Relaxed structures from a DFT study of these cases:
- Al on Ti's site in TiSi2 (Fddd)
- Al on Si's site in TiSi2 (Fddd)

They can include metastable forms and reference structures, such as a clean host or a free molecule. Learned potentials proposed many of the starting structures, and made any amorphous part.

A periodic cell (AlSi128Ti63), relaxed in r2SCAN:
192
Lattice="9.5576 8.2293 8.5228 -9.5576 -8.2293 8.5228 9.5576 -8.2293 -8.5228" pbc="T T T"
Si 8.362 -8.949 -6.393
Ti 8.366 -6.179 -6.391
Si 4.782 -11.011 -4.264
Si 7.17 -9.568 -4.263
Ti 4.779 -8.229 -4.26
Si 7.168 -6.898 -4.262
Si 4.78 -5.45 -4.261
Si 9.552 -5.445 -4.261
Si 3.583 -13.06 -2.136
Ti 3.582 -10.281 -2.139
Si 5.98 -8.945 -2.137
Si 3.581 -7.511 -2.13
Si 8.368 -7.505 -2.131
Ti 5.976 -6.173 -2.13
Ti 10.753 -6.161 -2.136
Si 3.583 -4.833 -2.132
Si 8.364 -4.831 -2.125
Si 13.139 -4.833 -2.131
Si 5.974 -3.388 -2.13
Si 10.754 -3.381 -2.118
Ti 8.365 -2.052 -2.122
Ti 13.14 -2.063 -2.122
Si 2.395 -13.674 0
Ti 0.011 -12.341 0.006
Ti 4.77 -12.333 0.004
Si 2.405 -11.043 -0.038
Si 4.791 -9.571 -0.018
Ti 2.378 -8.233 0.006
Ti 7.17 -8.223 -0.004
Si 4.778 -6.886 0.002
Si 9.56 -6.892 -0.002
Si 11.946 -5.452 0.001
Si 2.388 -5.447 -0.003
Si 7.166 -5.448 0.002
Ti 4.777 -4.116 -0.001
Ti 9.556 -4.117 0.007
Si 2.39 -2.776 -0.001
Si 7.165 -2.782 0.002
Si 11.95 -2.779 0.008
Si 4.777 -1.339 0.002
Si 9.554 -1.335 0.008
Si 14.339 -1.333 0.002
Ti 2.39 -0.008 -0.002
Ti 7.168 0 -0.001
Ti 11.949 0.002 0.007
Ti 16.728 0.001 -0.001
Si 1.195 -13.169 2.131
Si -1.265 -11.675 2.104
Al 1.195 -10.287 2.131
Ti 5.958 -10.287 2.131
Si 3.655 -8.898 2.104
Si 8.361 -8.946 2.127
Si 5.978 -7.501 2.13
Si 1.195 -7.405 2.131
Ti -1.192 -6.165 2.129
Ti 3.581 -6.165 2.132
Ti 8.363 -6.171 2.13
Si 1.195 -4.828 2.131
Si 5.973 -4.835 2.132
Si 10.752 -4.836 2.131
Si -1.195 -3.395 2.131
Si 3.585 -3.395 2.13
Si 8.36 -3.393 2.131
Si 13.145 -3.393 2.13
Ti 1.195 -2.057 2.131
Ti 5.974 -2.057 2.131
Ti 10.752 -2.057 2.131
Ti 15.531 -2.057 2.131
Si 3.585 -0.72 2.131
Si 8.36 -0.722 2.13
Si 13.145 -0.722 2.131
Si 1.195 0.713 2.131
Si 5.973 0.72 2.129
Si 10.752 0.721 2.131
Si 15.532 0.72 2.132
Ti 3.581 2.051 2.129
Ti 8.363 2.057 2.131
Ti 13.142 2.057 2.13
Si 3.655 -11.675 2.157
Si -1.265 -8.898 2.157
Ti -2.38 -12.333 4.257
Ti 2.378 -12.341 4.255
Si -0.016 -11.043 4.3
Si 4.791 -11.002 4.28
Si -2.401 -9.571 4.28
Si 7.175 -9.565 4.257
Si 2.405 -9.53 4.3
Ti -4.781 -8.223 4.266
Ti 0.011 -8.233 4.255
Ti 4.77 -8.24 4.257
Si -2.388 -6.886 4.26
Si 2.395 -6.899 4.261
Si 7.167 -6.894 4.262
Si 9.558 -5.452 4.261
Si -4.777 -5.448 4.26
Si 0.001 -5.447 4.264
Si 4.779 -5.446 4.261
Ti -2.387 -4.116 4.262
Ti 2.39 -4.106 4.264
Ti 7.168 -4.115 4.262
Ti 11.949 -4.117 4.254
Si -0.001 -2.776 4.262
Si 4.777 -2.776 4.259
Si 9.554 -2.779 4.253
Si 2.39 -1.339 4.262
Si 7.165 -1.333 4.259
Si 11.95 -1.335 4.253
Ti -0.001 -0.008 4.264
Ti 4.777 0.001 4.262
Ti 9.556 0.002 4.254
Si 2.388 1.332 4.264
Si 7.166 1.334 4.26
Si 11.946 1.338 4.261
Si 4.778 2.771 4.26
Si 9.56 2.778 4.263
Ti 7.17 4.109 4.266
Ti -5.974 -10.284 6.392
Si 1.193 -8.963 6.405
Si 5.973 -8.956 6.393
Si -3.591 -8.945 6.398
Si -5.979 -7.505 6.393
Si -1.192 -7.511 6.392
Si 3.583 -7.513 6.398
Si 8.364 -7.511 6.39
Ti -3.587 -6.173 6.391
Ti 1.194 -6.183 6.387
Ti 5.971 -6.171 6.393
Ti 10.752 -6.161 6.398
Si -1.194 -4.833 6.394
Si 3.579 -4.839 6.391
Si 8.366 -4.833 6.393
Si -3.585 -3.388 6.391
Si 1.194 -3.396 6.394
Si 5.967 -3.399 6.386
Si 10.751 -3.381 6.379
Ti -1.195 -2.055 6.392
Ti 3.584 -2.06 6.392
Ti 8.365 -2.063 6.383
Si 1.195 -0.719 6.394
Si 5.974 -0.727 6.391
Si 10.754 -0.733 6.379
Si 3.583 0.718 6.394
Si 8.364 0.716 6.386
Ti 10.753 2.047 6.398
Ti 5.976 2.058 6.391
Si 8.368 3.391 6.393
Si 5.98 4.83 6.398
Si 10.753 4.833 6.391
Ti 8.363 6.17 6.392
Si -4.779 -6.898 8.523
Si 0.001 -6.892 8.523
Si 4.781 -6.896 8.525
Si 9.559 -6.897 8.52
Si -2.39 -5.45 8.523
Si 2.387 -5.452 8.521
Si 7.169 -5.458 8.525
Ti -0.003 -4.114 8.525
Ti 4.777 -4.121 8.519
Si -2.383 -2.778 8.527
Si 2.39 -2.779 8.524
Si 7.156 -2.773 8.504
Si -0.001 -1.336 8.524
Si 4.772 -1.336 8.527
Si 9.542 -1.301 8.484
Ti 2.393 -0.001 8.525
Ti 7.177 -0.011 8.527
Si 4.78 1.335 8.523
Si 9.552 1.331 8.523
Si 7.168 2.783 8.523
Ti 4.779 4.115 8.522
Ti 9.557 4.123 8.521
Si 7.17 5.454 8.525
Si 9.557 6.89 8.522
Si 3.586 -3.398 10.65
Si -3.58 -4.843 10.654
Si 1.195 -4.835 10.654
Si 5.969 -4.843 10.653
Si -1.196 -3.398 10.657
Ti 1.195 -2.057 10.654
Ti 5.989 -2.057 10.654
Si 3.586 -0.716 10.657
Si 1.195 0.72 10.654
Si 5.969 0.728 10.654
Ti 3.584 2.058 10.654
Si 5.974 3.394 10.652
Ti 2.393 -4.114 12.782
Si -0.001 -2.779 12.783
Si 4.772 -2.778 12.78
Si 2.39 -1.336 12.783
Ti -0.003 -0.001 12.782
Si 2.387 1.337 12.786
Si 1.194 -0.719 14.913

A periodic cell (AlSi127Ti64), relaxed in r2SCAN:
192
Lattice="9.5576 8.2293 8.5228 -9.5576 -8.2293 8.5228 9.5576 -8.2293 -8.5228" pbc="T T T"
Si 8.397 -8.926 -6.38
Si 4.778 -11.007 -4.261
Si 7.168 -9.567 -4.261
Ti 4.775 -8.231 -4.26
Si 7.165 -6.899 -4.254
Si 9.575 -5.496 -4.279
Ti 7.169 -4.121 -4.265
Ti 11.951 -4.111 -4.259
Ti 9.533 -8.246 -4.202
Si 3.579 -13.064 -2.124
Ti 3.582 -10.288 -2.129
Si 5.971 -8.951 -2.127
Si 3.583 -7.51 -2.129
Si 8.354 -7.504 -2.111
Ti 5.97 -6.17 -2.128
Ti 10.751 -6.169 -2.119
Si 3.583 -4.835 -2.132
Si 8.368 -4.835 -2.137
Si 13.145 -4.831 -2.125
Si 5.977 -3.394 -2.133
Si 10.753 -3.395 -2.132
Ti 8.365 -2.058 -2.132
Ti 13.143 -2.056 -2.13
Si 2.372 -13.725 0.017
Si 2.389 -11.011 0
Si 0 -9.566 0
Si 4.777 -9.569 0.002
Ti 2.389 -8.232 0
Ti 7.164 -8.231 0.008
Si 0.001 -6.892 0
Si 4.778 -6.896 0.001
Si 9.557 -6.892 0.007
Si 2.391 -5.455 0
Si 7.171 -5.452 -0.002
Si 11.949 -5.45 0.004
Ti 0.003 -4.11 0.005
Ti 4.782 -4.119 -0.004
Ti 9.558 -4.116 -0.001
Si 2.397 -2.784 -0.008
Si 7.169 -2.778 -0.001
Si 11.947 -2.777 0
Si 0.02 -1.316 0.017
Si 4.779 -1.338 0
Si 9.558 -1.338 -0.001
Si 14.336 -1.336 0.001
Ti 7.172 -0.001 -0.002
Ti 11.946 0 0
Ti 16.723 -0.005 0.003
Ti -1.228 -14.381 2.125
Si 1.195 -13.049 2.131
Si -1.196 -11.621 2.13
Si 3.585 -11.621 2.131
Ti 1.195 -10.29 2.131
Ti 5.974 -10.286 2.133
Si -1.194 -8.951 2.13
Si 3.584 -8.951 2.132
Si 8.363 -8.949 2.133
Si 1.195 -7.512 2.131
Si 5.972 -7.508 2.134
Ti -1.194 -6.174 2.132
Ti 3.584 -6.174 2.13
Ti 8.362 -6.172 2.132
Si 1.195 -4.853 2.131
Si 5.973 -4.835 2.128
Si 10.752 -4.833 2.131
Si -1.2 -3.394 2.136
Si 3.589 -3.394 2.126
Si 8.364 -3.395 2.129
Si 13.14 -3.395 2.132
Ti 1.195 -2.117 2.131
Ti 5.972 -2.055 2.13
Ti 10.752 -2.056 2.131
Ti 15.532 -2.055 2.131
Si 3.55 -0.697 2.119
Si 8.363 -0.72 2.131
Si 13.141 -0.72 2.131
Al 1.195 0.694 2.131
Si 5.973 0.719 2.127
Si 10.752 0.72 2.131
Si 15.531 0.719 2.134
Ti 8.365 2.057 2.131
Ti 13.14 2.057 2.13
Si 2.369 -1.316 4.244
Si 0.001 -11.011 4.261
Si 4.782 -11.005 4.263
Si -2.388 -9.569 4.259
Si 2.389 -9.566 4.261
Si 7.17 -9.565 4.266
Ti 0 -8.232 4.261
Ti 4.778 -8.229 4.263
Ti 9.555 -8.227 4.257
Si -2.388 -6.896 4.261
Si 2.388 -6.892 4.261
Si 7.167 -6.89 4.261
Si -4.782 -5.452 4.263
Si -0.002 -5.455 4.262
Si 9.556 -5.45 4.258
Si 4.777 -5.448 4.258
Ti -2.393 -4.119 4.265
Ti 2.387 -4.11 4.256
Ti 7.166 -4.112 4.258
Ti 11.947 -4.116 4.262
Si -0.008 -2.784 4.269
Si 4.776 -2.776 4.257
Si 9.557 -2.777 4.261
Si 7.168 -1.336 4.26
Si 11.946 -1.338 4.262
Ti 4.782 -0.005 4.258
Ti 9.558 0 4.262
Si 2.398 1.348 4.282
Si 7.169 1.338 4.262
Si 11.947 1.337 4.262
Si 4.783 2.776 4.273
Si 9.558 2.779 4.263
Si 14.335 2.777 4.26
Ti 7.172 4.117 4.267
Ti 11.946 4.115 4.26
Ti -5.971 -10.283 6.387
Si -3.581 -8.951 6.389
Si 1.195 -8.95 6.392
Si 5.973 -8.948 6.394
Si -5.965 -7.504 6.373
Si -1.193 -7.51 6.39
Si 3.583 -7.508 6.392
Si 8.363 -7.508 6.394
Ti -3.58 -6.17 6.389
Ti 1.194 -6.173 6.392
Ti 5.97 -6.17 6.387
Ti 10.753 -6.169 6.38
Si -1.194 -4.835 6.394
Si 3.58 -4.834 6.388
Si 8.36 -4.831 6.387
Si -3.587 -3.394 6.394
Si 1.194 -3.394 6.392
Si 5.971 -3.392 6.387
Si 10.752 -3.395 6.393
Ti -1.197 -2.054 6.397
Ti 3.581 -2.054 6.386
Ti 8.362 -2.056 6.392
Si 1.199 -0.717 6.408
Si 5.974 -0.719 6.391
Si 10.752 -0.721 6.392
Si 3.584 0.722 6.39
Si 8.364 0.722 6.392
Ti 5.977 2.059 6.397
Ti 10.753 2.057 6.392
Si 8.367 3.396 6.396
Si 5.976 4.837 6.397
Si 10.753 4.835 6.392
Ti 8.366 6.175 6.398
Ti -7.143 -8.246 8.463
Si -4.775 -6.899 8.516
Si 0 -6.892 8.523
Si 4.778 -6.892 8.522
Si 9.549 -6.881 8.502
Si -2.388 -5.452 8.524
Si 2.389 -5.451 8.522
Si 7.164 -5.454 8.511
Ti -4.78 -4.121 8.527
Ti 0 -4.115 8.524
Ti 4.775 -4.113 8.518
Ti 9.554 -4.111 8.521
Si -2.39 -2.78 8.527
Si 2.389 -2.775 8.521
Si 7.165 -2.776 8.521
Si -0.001 -1.337 8.528
Si 4.777 -1.336 8.519
Ti 2.392 0.002 8.527
Ti 7.169 0 8.521
Si 4.78 1.339 8.524
Si 7.17 2.781 8.526
Ti 4.781 4.117 8.526
Si 7.171 5.453 8.527
Si 5.968 -4.835 10.648
Ti -5.94 -6.152 10.659
Si -3.579 -4.835 10.659
Si 1.195 -4.836 10.654
Si -1.193 -3.394 10.656
Si 3.582 -3.394 10.651
Ti 1.195 -2.058 10.654
Ti 5.973 -2.056 10.651
Si 3.584 -0.72 10.651
Si 1.195 0.719 10.654
Si 5.975 0.721 10.65
Ti 3.585 2.057 10.652
Si 5.974 3.394 10.656
Si 0.001 -2.775 12.786
Si 4.779 -2.78 12.78
Si 2.39 -1.337 12.779
Ti 4.783 -0.002 12.777
Si 2.39 1.337 12.777
Si 1.19 -0.717 14.899
